Relaxed crystal structures

Hf2PSe2 (R-3m), relaxed in r2SCAN+rVV10:
{"group": "R-3m", "cell": {"a": 3.698, "c": 27.725}, "sites": [["Hf", "6c", 0, 0, 0.3875], ["P", "3a", 0, 0, 0], ["Se", "6c", 0, 0, 0.2217]]}

Hf2SiSe2 (R-3m), relaxed in r2SCAN+rVV10:
{"group": "R-3m", "cell": {"a": 3.726, "c": 27.962}, "sites": [["Hf", "6c", 0, 0, 0.3907], ["Si", "3a", 0, 0, 0], ["Se", "6c", 0, 0, 0.2203]]}

Tl2PdSe2 (Pbam), relaxed in r2SCAN+rVV10:
{"group": "Pbam", "cell": {"a": 6.035, "b": 11.373, "c": 3.695}, "sites": [["Tl", "4g", 0.1131, 0.347, 0], ["Pd", "2a", 0, 0, 0], ["Se", "4h", 0.1795, 0.1124, 0.5]]}

Zr2Se2S (C2/m), relaxed in r2SCAN+rVV10:
{"group": "C2/m", "cell": {"a": 6.368, "b": 11.176, "c": 6.442, "beta": 106.9}, "sites": [["Zr", "2a", 0, 0, 0], ["Zr", "2d", 0, 0.5, 0.5], ["Zr", "4g", 0, 0.3319, 0], ["Se", "8j", 0.2396, 0.1706, 0.272], ["S", "4i", 0.2602, 0, 0.7629]]}

Zr2Se2S (Fddd), relaxed in r2SCAN+rVV10:
{"group": "Fddd", "origin": 2, "cell": {"a": 10.268, "b": 7.624, "c": 22.384}, "sites": [["Zr", "16g", 0.125, 0.125, 0.0416], ["Zr", "16g", 0.125, 0.125, 0.3734], ["S", "16f", 0.125, 0.3647, 0.125], ["Se", "32h", 0.1413, 0.3688, 0.4604]]}

Zr2Se2S (R-3m), relaxed in r2SCAN+rVV10:
{"group": "R-3m", "cell": {"a": 3.741, "c": 27.401}, "sites": [["Zr", "6c", 0, 0, 0.3866], ["S", "3a", 0, 0, 0], ["Se", "6c", 0, 0, 0.2217]]}
